Relaxed structures from a DFT study of Pt on Al's site at the 1/2⟨110⟩ edge dislocation in Al (Fm-3m)

They can include metastable forms and reference structures, such as a clean host or a free molecule. Learned potentials proposed many of the starting structures, and made any amorphous part.

The defect in the dipole's cell (Al743Pt), relaxed in PBEsol with the first 504 atoms held:
744
Lattice="44.2214 0 0 0.0733 27.8419 2.4589 0 0 9.8355" pbc="T T T"
Al 5.705 1.381 0.748
Al 17.616 1.38 0.744
Al 8.663 1.494 0.717
Al 11.652 1.538 0.703
Al 14.649 1.497 0.713
Al 38.201 0.826 0.834
Al 41.128 0.952 0.814
Al 23.516 1.069 0.798
Al 44.054 1.094 0.795
Al 2.763 1.239 0.775
Al 20.571 1.227 0.774
Al 29.549 7.71 0.784
Al 32.38 7.662 0.786
Al 35.214 7.672 0.785
Al 38.047 7.735 0.78
Al 26.724 7.805 0.781
Al 40.875 7.838 0.775
Al 23.913 7.932 0.781
Al 43.688 7.966 0.775
Al 2.254 8.104 0.787
Al 21.132 8.079 0.795
Al 18.395 8.247 0.841
Al 4.997 8.258 0.827
Al 7.69 8.405 0.917
Al 15.707 8.394 0.939
Al 10.361 8.413 1.019
Al 13.035 8.398 1.031
Al 7.086 3.719 1.524
Al 16.238 3.718 1.517
Al 10.112 3.793 1.476
Al 13.195 3.79 1.47
Al 33.798 3.027 1.644
Al 27.994 3.139 1.628
Al 30.898 3.052 1.641
Al 36.697 3.073 1.636
Al 39.597 3.172 1.621
Al 25.085 3.265 1.61
Al 42.499 3.298 1.605
Al 1.188 3.435 1.587
Al 22.164 3.411 1.589
Al 4.118 3.578 1.564
Al 19.221 3.568 1.561
Al 36.602 10.023 1.591
Al 39.405 10.11 1.591
Al 42.198 10.234 1.595
Al 0.751 10.38 1.605
Al 22.637 10.352 1.61
Al 3.505 10.539 1.625
Al 19.889 10.521 1.634
Al 41.995 17.297 1.618
Al 0.529 17.454 1.637
Al 3.306 17.599 1.646
Al 6.101 17.719 1.649
Al 17.312 17.719 1.646
Al 8.904 17.8 1.65
Al 11.71 17.828 1.65
Al 14.514 17.8 1.649
Al 6.241 10.697 1.658
Al 17.155 10.689 1.668
Al 8.977 10.79 1.696
Al 11.7 10.8 1.716
Al 14.421 10.78 1.704
Al 11.655 6.036 2.095
Al 8.524 6.027 2.199
Al 14.783 6.018 2.173
Al 5.454 5.922 2.335
Al 17.883 5.912 2.322
Al 32.364 5.342 2.441
Al 29.497 5.393 2.436
Al 35.23 5.352 2.439
Al 38.097 5.42 2.431
Al 26.625 5.492 2.425
Al 40.967 5.527 2.42
Al 23.745 5.62 2.411
Al 43.842 5.652 2.407
Al 2.512 5.784 2.388
Al 20.845 5.761 2.386
Al 40.745 12.508 2.413
Al 43.51 12.657 2.426
Al 2.047 12.819 2.445
Al 1.468 26.739 2.443
Al 4.394 26.88 2.424
Al 19.069 26.879 2.423
Al 7.321 27.003 2.404
Al 16.133 27.007 2.401
Al 4.802 12.976 2.467
Al 18.598 12.964 2.473
Al 7.563 13.094 2.491
Al 10.326 13.146 2.512
Al 13.083 13.143 2.515
Al 15.841 13.085 2.497
Al 43.249 19.729 2.456
Al 1.818 19.867 2.466
Al 4.633 19.992 2.464
Al 7.463 20.091 2.46
Al 10.297 20.148 2.455
Al 13.13 20.15 2.454
Al 15.961 20.096 2.456
Al 39.82 26.451 2.488
Al 42.76 26.595 2.463
Al 22.045 1.147 3.245
Al 1.297 1.166 3.244
Al 4.233 1.311 3.221
Al 19.095 1.305 3.219
Al 7.181 1.444 3.191
Al 16.135 1.446 3.186
Al 10.153 1.526 3.166
Al 13.155 1.528 3.164
Al 30.964 7.679 3.245
Al 33.797 7.66 3.245
Al 36.631 7.697 3.241
Al 28.135 7.753 3.241
Al 39.463 7.782 3.236
Al 25.316 7.866 3.239
Al 42.284 7.9 3.233
Al 0.865 8.034 3.237
Al 22.517 8.003 3.244
Al 42.077 14.936 3.246
Al 36.736 0.776 3.302
Al 39.665 0.886 3.283
Al 42.591 1.023 3.263
Al 3.632 8.179 3.261
Al 19.757 8.16 3.271
Al 6.349 8.34 3.325
Al 17.047 8.333 3.343
Al 0.611 15.098 3.266
Al 3.373 15.255 3.282
Al 6.145 15.385 3.292
Al 17.263 15.379 3.293
Al 8.927 15.467 3.3
Al 11.709 15.494 3.305
Al 14.488 15.464 3.302
Al 41.551 21.98 3.324
Al 0.233 22.114 3.297
Al 3.112 22.243 3.283
Al 5.983 22.359 3.272
Al 8.851 22.444 3.263
Al 14.583 22.448 3.261
Al 17.453 22.364 3.269
Al 11.717 22.477 3.258
Al 9.027 8.428 3.433
Al 11.697 8.394 3.499
Al 14.37 8.41 3.452
Al 11.652 3.796 3.923
Al 2.65 3.506 4.036
Al 20.697 3.488 4.035
Al 17.735 3.647 4
Al 5.596 3.651 4.005
Al 8.59 3.769 3.958
Al 14.726 3.768 3.95
Al 38.005 10.061 4.05
Al 32.348 3.03 4.102
Al 35.247 3.042 4.1
Al 29.447 3.089 4.094
Al 38.147 3.118 4.088
Al 26.541 3.199 4.078
Al 41.047 3.233 4.072
Al 23.627 3.337 4.059
Al 43.952 3.366 4.055
Al 40.803 10.168 4.051
Al 43.587 10.305 4.057
Al 21.261 10.434 4.079
Al 2.13 10.458 4.072
Al 4.874 10.62 4.099
Al 18.521 10.609 4.109
Al 15.787 10.747 4.146
Al 7.609 10.757 4.136
Al 43.371 17.377 4.088
Al 1.915 17.529 4.102
Al 4.702 17.663 4.107
Al 7.502 17.765 4.108
Al 10.307 17.821 4.109
Al 13.113 17.821 4.108
Al 15.914 17.766 4.107
Al 42.873 24.327 4.119
Al 1.567 24.467 4.101
Al 4.472 24.598 4.084
Al 18.979 24.6 4.082
Al 7.372 24.71 4.068
Al 16.072 24.715 4.065
Al 10.271 24.779 4.057
Al 13.17 24.782 4.056
Al 10.341 10.801 4.169
Al 13.059 10.794 4.173
Al 10.096 6.039 4.586
Al 13.213 6.032 4.57
Al 6.968 5.985 4.738
Al 16.353 5.978 4.715
Al 19.376 5.836 4.822
Al 3.973 5.853 4.828
Al 11.724 27.094 4.846
Al 33.797 5.339 4.899
Al 28.062 5.438 4.89
Al 30.931 5.361 4.898
Al 36.663 5.38 4.894
Al 39.532 5.47 4.885
Al 25.187 5.554 4.878
Al 42.403 5.588 4.873
Al 1.063 5.718 4.858
Al 22.299 5.689 4.859
Al 39.358 12.445 4.867
Al 42.129 12.58 4.878
Al 0.669 12.738 4.894
Al 3.424 12.899 4.914
Al 19.973 12.884 4.919
Al 6.181 13.042 4.938
Al 17.221 13.032 4.944
Al 41.868 19.656 4.902
Al 0.419 19.799 4.922
Al 3.223 19.931 4.925
Al 6.047 20.046 4.921
Al 17.374 20.05 4.917
Al 8.88 20.126 4.916
Al 14.546 20.129 4.914
Al 11.713 20.156 4.913
Al 41.292 26.522 4.933
Al 44.226 26.667 4.911
Al 2.931 26.811 4.892
Al 20.538 26.804 4.893
Al 5.857 26.946 4.872
Al 17.601 26.947 4.871
Al 8.787 27.05 4.854
Al 14.664 27.054 4.852
Al 8.945 13.128 4.961
Al 14.462 13.121 4.967
Al 11.705 13.151 4.976
Al 8.663 1.494 5.635
Al 11.652 1.538 5.621
Al 14.649 1.497 5.631
Al 41.128 0.952 5.732
Al 23.516 1.069 5.716
Al 44.054 1.094 5.713
Al 2.763 1.239 5.692
Al 20.571 1.227 5.692
Al 5.705 1.381 5.666
Al 17.616 1.38 5.662
Al 29.549 7.71 5.702
Al 32.38 7.662 5.704
Al 35.214 7.672 5.702
Al 38.047 7.735 5.698
Al 26.724 7.805 5.698
Al 40.875 7.838 5.693
Al 23.913 7.932 5.698
Al 43.688 7.966 5.693
Al 2.254 8.104 5.704
Al 21.132 8.079 5.712
Al 4.997 8.258 5.745
Al 40.7 14.858 5.694
Al 43.454 15.017 5.716
Al 1.99 15.178 5.734
Al 4.758 15.325 5.746
Al 18.647 15.317 5.747
Al 1.674 22.179 5.749
Al 4.548 22.304 5.736
Al 7.418 22.407 5.726
Al 16.018 22.412 5.723
Al 10.284 22.468 5.719
Al 13.15 22.47 5.718
Al 38.201 0.826 5.752
Al 18.395 8.247 5.759
Al 7.69 8.405 5.835
Al 7.536 15.433 5.756
Al 15.876 15.428 5.757
Al 10.318 15.488 5.762
Al 13.099 15.486 5.763
Al 43.008 22.048 5.767
Al 10.361 8.413 5.937
Al 13.035 8.397 5.948
Al 15.707 8.394 5.856
Al 7.086 3.719 6.442
Al 16.238 3.718 6.435
Al 10.112 3.792 6.393
Al 13.195 3.789 6.388
Al 27.994 3.139 6.546
Al 39.597 3.172 6.539
Al 25.085 3.265 6.528
Al 42.499 3.298 6.522
Al 1.188 3.435 6.505
Al 22.164 3.411 6.507
Al 4.118 3.578 6.481
Al 19.221 3.568 6.479
Al 36.602 10.023 6.508
Al 39.405 10.11 6.509
Al 42.198 10.234 6.512
Al 0.751 10.38 6.522
Al 22.637 10.352 6.528
Al 3.505 10.539 6.543
Al 41.995 17.297 6.536
Al 5.922 24.658 6.534
Al 17.525 24.662 6.532
Al 8.822 24.752 6.52
Al 11.72 24.79 6.514
Al 14.621 24.756 6.518
Al 33.798 3.027 6.561
Al 30.898 3.052 6.558
Al 36.697 3.073 6.554
Al 19.889 10.521 6.552
Al 6.241 10.697 6.576
Al 17.155 10.689 6.586
Al 8.977 10.79 6.614
Al 11.7 10.8 6.634
Al 14.421 10.78 6.622
Al 0.529 17.454 6.555
Al 3.306 17.599 6.564
Al 6.101 17.719 6.567
Al 17.312 17.719 6.564
Al 8.904 17.8 6.567
Al 11.71 17.828 6.567
Al 14.514 17.8 6.566
Al 41.407 24.255 6.591
Al 0.112 24.398 6.568
Al 3.02 24.534 6.551
Al 11.655 6.036 7.013
Al 8.525 6.027 7.116
Al 14.782 6.018 7.09
Al 17.883 5.912 7.24
Al 38.097 5.42 7.349
Al 26.625 5.492 7.343
Al 40.967 5.527 7.338
Al 23.745 5.62 7.328
Al 43.842 5.652 7.325
Al 2.512 5.784 7.306
Al 20.845 5.761 7.304
Al 5.454 5.922 7.253
Al 40.745 12.508 7.331
Al 43.51 12.657 7.344
Al 4.394 26.88 7.342
Al 19.069 26.879 7.341
Al 7.321 27.003 7.321
Al 16.133 27.007 7.319
Al 10.255 27.081 7.307
Al 13.195 27.084 7.307
Al 32.364 5.342 7.358
Al 29.497 5.393 7.354
Al 35.23 5.352 7.356
Al 2.047 12.819 7.362
Al 4.802 12.976 7.385
Al 18.598 12.964 7.391
Al 7.563 13.094 7.408
Al 10.326 13.146 7.43
Al 13.083 13.143 7.433
Al 15.841 13.085 7.415
Al 43.249 19.729 7.374
Al 1.818 19.867 7.383
Al 4.633 19.992 7.382
Al 7.463 20.091 7.377
Al 10.297 20.148 7.373
Al 13.13 20.15 7.372
Al 15.961 20.096 7.374
Al 39.82 26.451 7.406
Al 42.76 26.595 7.38
Al 1.468 26.739 7.361
Al 4.233 1.311 8.139
Al 19.095 1.305 8.136
Al 7.181 1.444 8.108
Al 16.135 1.446 8.104
Al 10.153 1.526 8.083
Al 13.154 1.528 8.081
Al 36.736 0.776 8.219
Al 39.665 0.886 8.2
Al 42.591 1.023 8.18
Al 22.045 1.147 8.163
Al 1.297 1.166 8.161
Al 30.964 7.68 8.162
Al 33.797 7.66 8.162
Al 36.631 7.697 8.159
Al 28.135 7.753 8.158
Al 39.463 7.782 8.153
Al 25.316 7.866 8.156
Al 42.284 7.9 8.15
Al 0.865 8.034 8.155
Al 22.518 8.003 8.161
Al 3.632 8.179 8.178
Al 19.757 8.159 8.188
Al 6.349 8.34 8.242
Al 42.077 14.936 8.164
Al 0.611 15.098 8.184
Al 3.373 15.255 8.199
Al 6.145 15.385 8.21
Al 17.263 15.379 8.211
Al 8.927 15.467 8.218
Al 11.709 15.494 8.223
Al 14.488 15.464 8.22
Al 41.551 21.98 8.242
Al 0.233 22.114 8.215
Al 3.112 22.243 8.201
Al 5.983 22.359 8.19
Al 8.851 22.444 8.18
Al 14.583 22.448 8.178
Al 17.453 22.364 8.187
Al 11.717 22.477 8.176
Al 17.047 8.334 8.26
Al 9.026 8.428 8.35
Al 11.697 8.394 8.416
Al 14.37 8.41 8.369
Al 11.652 3.796 8.841
Al 17.735 3.647 8.917
Al 5.597 3.651 8.922
Al 8.59 3.769 8.875
Al 14.726 3.768 8.867
Al 32.348 3.03 9.02
Al 35.247 3.042 9.017
Al 29.447 3.089 9.011
Al 38.147 3.118 9.005
Al 26.541 3.199 8.996
Al 41.047 3.233 8.989
Al 23.627 3.337 8.976
Al 43.952 3.366 8.972
Al 2.649 3.506 8.953
Al 20.697 3.488 8.953
Al 38.005 10.061 8.967
Al 40.803 10.168 8.969
Al 43.587 10.305 8.975
Al 21.261 10.434 8.996
Al 2.13 10.458 8.99
Al 4.874 10.62 9.017
Al 18.522 10.609 9.026
Al 43.371 17.377 9.005
Al 1.915 17.529 9.019
Al 4.702 17.663 9.024
Al 7.502 17.765 9.025
Al 10.307 17.821 9.026
Al 13.113 17.821 9.025
Al 15.914 17.766 9.024
Al 42.874 24.327 9.037
Al 1.567 24.467 9.018
Al 4.472 24.598 9.001
Al 18.979 24.6 8.999
Al 7.372 24.71 8.985
Al 16.072 24.715 8.983
Al 10.271 24.779 8.975
Al 13.17 24.782 8.974
Al 15.787 10.747 9.063
Al 7.609 10.757 9.053
Al 10.341 10.801 9.086
Al 13.059 10.794 9.09
Al 10.095 6.039 9.503
Al 13.213 6.032 9.488
Al 16.352 5.978 9.631
Al 19.376 5.836 9.739
Al 3.973 5.853 9.745
Al 6.968 5.985 9.654
Al 33.797 5.339 9.816
Al 28.062 5.438 9.807
Al 30.931 5.361 9.815
Al 36.663 5.38 9.811
Al 39.532 5.47 9.802
Al 25.187 5.554 9.795
Al 42.403 5.588 9.79
Al 1.063 5.718 9.775
Al 22.299 5.689 9.777
Al 39.358 12.445 9.784
Al 42.129 12.58 9.795
Al 0.669 12.738 9.811
Al 3.424 12.899 9.832
Al 19.973 12.884 9.837
Al 41.868 19.656 9.819
Al 0.419 19.799 9.839
Al 3.223 19.932 9.842
Al 6.047 20.046 9.838
Al 17.374 20.05 9.834
Al 8.88 20.126 9.833
Al 14.546 20.129 9.831
Al 11.713 20.156 9.83
Al 44.226 26.667 9.828
Al 2.931 26.811 9.81
Al 20.538 26.804 9.81
Al 5.857 26.946 9.79
Al 17.601 26.948 9.788
Al 8.787 27.05 9.771
Al 11.724 27.094 9.764
Al 14.664 27.054 9.77
Al 6.181 13.042 9.855
Al 17.221 13.032 9.861
Al 8.945 13.128 9.878
Al 14.462 13.122 9.884
Al 11.705 13.151 9.893
Al 41.292 26.522 9.85
Al 40.7 14.858 10.611
Al 43.454 15.017 10.633
Al 7.418 22.407 10.643
Al 16.018 22.412 10.64
Al 10.284 22.468 10.636
Al 13.15 22.47 10.635
Al 1.99 15.178 10.651
Al 4.758 15.325 10.664
Al 18.647 15.317 10.664
Al 7.536 15.433 10.673
Al 15.876 15.428 10.674
Al 10.318 15.488 10.68
Al 13.099 15.486 10.681
Al 43.008 22.048 10.684
Al 1.674 22.179 10.666
Al 4.548 22.304 10.654
Al 17.525 24.662 11.449
Al 8.822 24.751 11.437
Al 11.72 24.79 11.431
Al 14.621 24.756 11.435
Al 41.407 24.255 11.508
Al 0.112 24.398 11.485
Al 3.02 24.534 11.468
Al 5.922 24.658 11.452
Al 10.255 27.081 12.225
Al 13.195 27.084 12.224
Al 32.324 0.719 0.848
Al 35.264 0.737 0.848
Al 29.393 0.794 0.836
Al 26.46 0.914 0.815
Al 33.776 17.032 1.543
Al 30.99 10.007 1.593
Al 33.796 9.989 1.591
Al 28.195 10.083 1.595
Al 25.407 10.206 1.598
Al 31.076 17.046 1.552
Al 36.515 17.035 1.552
Al 28.353 17.132 1.583
Al 39.254 17.138 1.589
Al 25.635 17.299 1.621
Al 22.874 17.45 1.63
Al 20.102 17.596 1.642
Al 35.113 19.399 2.234
Al 32.404 19.461 2.218
Pt 29.785 19.274 2.337
Al 37.792 19.425 2.343
Al 32.402 12.324 2.4
Al 35.186 12.332 2.397
Al 29.627 12.392 2.405
Al 37.969 12.395 2.403
Al 26.859 12.485 2.416
Al 24.097 12.633 2.426
Al 21.348 12.801 2.449
Al 27.174 19.579 2.408
Al 40.495 19.579 2.421
Al 24.393 19.726 2.447
Al 22.006 26.728 2.444
Al 21.605 19.865 2.46
Al 18.788 19.994 2.46
Al 30.868 26.284 2.52
Al 33.867 26.264 2.528
Al 36.86 26.331 2.515
Al 27.921 26.404 2.488
Al 24.951 26.573 2.467
Al 31.04 14.706 3.196
Al 33.799 14.662 3.187
Al 36.558 14.697 3.201
Al 28.285 14.792 3.218
Al 39.321 14.791 3.224
Al 25.528 14.911 3.239
Al 30.858 0.747 3.303
Al 33.793 0.716 3.309
Al 27.925 0.849 3.283
Al 24.989 0.991 3.264
Al 22.784 15.085 3.263
Al 20.03 15.246 3.281
Al 26.153 21.96 3.324
Al 23.214 22.109 3.297
Al 20.329 22.244 3.28
Al 29.165 21.703 3.394
Al 38.576 21.846 3.403
Al 35.462 21.776 3.549
Al 32.411 21.812 3.631
Al 35.2 9.999 4.05
Al 32.455 17.004 4.005
Al 35.159 17.016 4.001
Al 29.718 17.071 4.013
Al 37.889 17.075 4.03
Al 29.592 10.038 4.051
Al 32.395 9.99 4.051
Al 26.797 10.139 4.055
Al 24.019 10.276 4.062
Al 26.962 17.167 4.065
Al 40.624 17.217 4.064
Al 24.242 17.367 4.084
Al 21.487 17.527 4.097
Al 18.708 17.662 4.104
Al 27.804 24.128 4.139
Al 39.932 24.183 4.148
Al 24.824 24.306 4.121
Al 21.891 24.46 4.098
Al 30.776 23.996 4.184
Al 33.913 24.034 4.233
Al 36.942 24.057 4.19
Al 31.108 19.436 4.647
Al 33.773 19.418 4.655
Al 36.453 19.392 4.745
Al 28.452 19.413 4.822
Al 39.14 19.497 4.847
Al 31.015 12.342 4.858
Al 33.795 12.323 4.856
Al 28.24 12.423 4.867
Al 36.578 12.357 4.859
Al 25.475 12.556 4.879
Al 22.722 12.717 4.897
Al 25.772 19.634 4.883
Al 23 19.798 4.917
Al 20.198 19.932 4.919
Al 26.44 26.482 4.928
Al 23.481 26.647 4.912
Al 29.394 26.346 4.965
Al 32.361 26.264 4.985
Al 35.382 26.301 4.991
Al 38.346 26.387 4.961
Al 26.457 0.918 5.733
Al 29.662 14.714 5.671
Al 32.419 14.667 5.652
Al 35.179 14.67 5.652
Al 37.941 14.734 5.671
Al 26.904 14.834 5.694
Al 24.156 15 5.712
Al 21.407 15.167 5.732
Al 21.769 22.178 5.747
Al 18.891 22.306 5.733
Al 32.325 0.72 5.767
Al 35.265 0.736 5.765
Al 29.393 0.789 5.755
Al 27.662 21.858 5.808
Al 40.076 21.911 5.813
Al 24.68 22.028 5.757
Al 37.022 21.798 5.935
Al 30.735 21.771 5.987
Al 33.917 21.771 6.08
Al 31.081 17.044 6.439
Al 30.991 10.008 6.509
Al 33.796 9.987 6.509
Al 28.194 10.084 6.511
Al 25.406 10.203 6.516
Al 33.801 17.01 6.455
Al 36.522 17.033 6.473
Al 28.348 17.111 6.489
Al 39.258 17.137 6.505
Al 25.615 17.283 6.536
Al 20.434 24.532 6.549
Al 22.869 17.447 6.552
Al 20.098 17.596 6.559
Al 29.285 24.071 6.63
Al 38.441 24.114 6.624
Al 26.306 24.222 6.578
Al 23.353 24.384 6.566
Al 32.334 23.995 6.668
Al 35.425 24.026 6.683
Al 32.46 19.417 7.113
Al 29.794 19.403 7.221
Al 35.13 19.392 7.158
Al 32.404 12.322 7.317
Al 35.186 12.332 7.316
Al 29.626 12.377 7.324
Al 37.968 12.395 7.323
Al 26.856 12.481 7.333
Al 24.099 12.638 7.346
Al 37.803 19.425 7.259
Al 27.115 19.555 7.343
Al 40.499 19.578 7.339
Al 21.348 12.803 7.367
Al 24.381 19.721 7.369
Al 21.597 19.865 7.378
Al 18.788 19.994 7.378
Al 30.877 26.293 7.442
Al 36.865 26.333 7.438
Al 27.911 26.416 7.405
Al 24.957 26.569 7.375
Al 22.008 26.727 7.36
Al 33.869 26.266 7.45
Al 31.042 14.681 8.118
Al 33.801 14.661 8.103
Al 36.56 14.698 8.12
Al 28.278 14.765 8.144
Al 39.321 14.791 8.141
Al 30.859 0.749 8.223
Al 33.798 0.718 8.227
Al 27.924 0.851 8.203
Al 24.986 0.993 8.184
Al 25.531 14.925 8.161
Al 22.784 15.09 8.182
Al 20.029 15.245 8.198
Al 26.117 21.972 8.223
Al 23.21 22.11 8.21
Al 20.326 22.244 8.199
Al 38.574 21.848 8.318
Al 29.162 21.81 8.375
Al 32.283 21.747 8.531
Al 35.445 21.772 8.49
Al 29.711 17.041 8.91
Al 32.433 17.001 8.919
Al 35.147 17.019 8.924
Al 37.887 17.074 8.948
Al 29.591 10.04 8.969
Al 32.393 9.993 8.969
Al 35.2 9.998 8.968
Al 26.798 10.142 8.973
Al 24.019 10.276 8.98
Al 26.999 17.212 8.99
Al 40.623 17.216 8.982
Al 24.26 17.375 9.01
Al 21.49 17.524 9.014
Al 18.71 17.662 9.022
Al 24.816 24.318 9.029
Al 21.889 24.461 9.017
Al 30.797 24.02 9.12
Al 33.862 23.996 9.148
Al 36.944 24.054 9.11
Al 27.779 24.156 9.057
Al 39.931 24.184 9.065
Al 31.125 19.341 9.623
Al 33.777 19.417 9.59
Al 36.455 19.39 9.663
Al 31.013 12.346 9.779
Al 33.795 12.322 9.775
Al 28.243 12.426 9.789
Al 36.577 12.359 9.778
Al 25.475 12.559 9.797
Al 22.723 12.72 9.815
Al 28.504 19.501 9.804
Al 39.14 19.497 9.764
Al 25.787 19.659 9.824
Al 23.004 19.795 9.832
Al 20.199 19.931 9.839
Al 23.478 26.651 9.828
Al 29.391 26.342 9.889
Al 32.369 26.27 9.91
Al 35.369 26.286 9.901
Al 38.344 26.387 9.88
Al 26.429 26.493 9.853
Al 29.662 14.746 10.594
Al 32.423 14.659 10.567
Al 35.176 14.678 10.57
Al 37.941 14.735 10.59
Al 26.901 14.833 10.607
Al 24.158 15.008 10.63
Al 21.406 15.167 10.649
Al 27.549 21.917 10.706
Al 40.077 21.911 10.728
Al 24.651 22.047 10.678
Al 21.766 22.176 10.664
Al 18.89 22.306 10.651
Al 30.684 21.682 10.925
Al 37.034 21.798 10.854
Al 33.865 21.766 10.987
Al 29.286 24.015 11.544
Al 38.445 24.114 11.544
Al 26.287 24.244 11.513
Al 23.351 24.389 11.485
Al 20.433 24.532 11.468
Al 32.309 23.987 11.597
Al 35.422 24.018 11.584
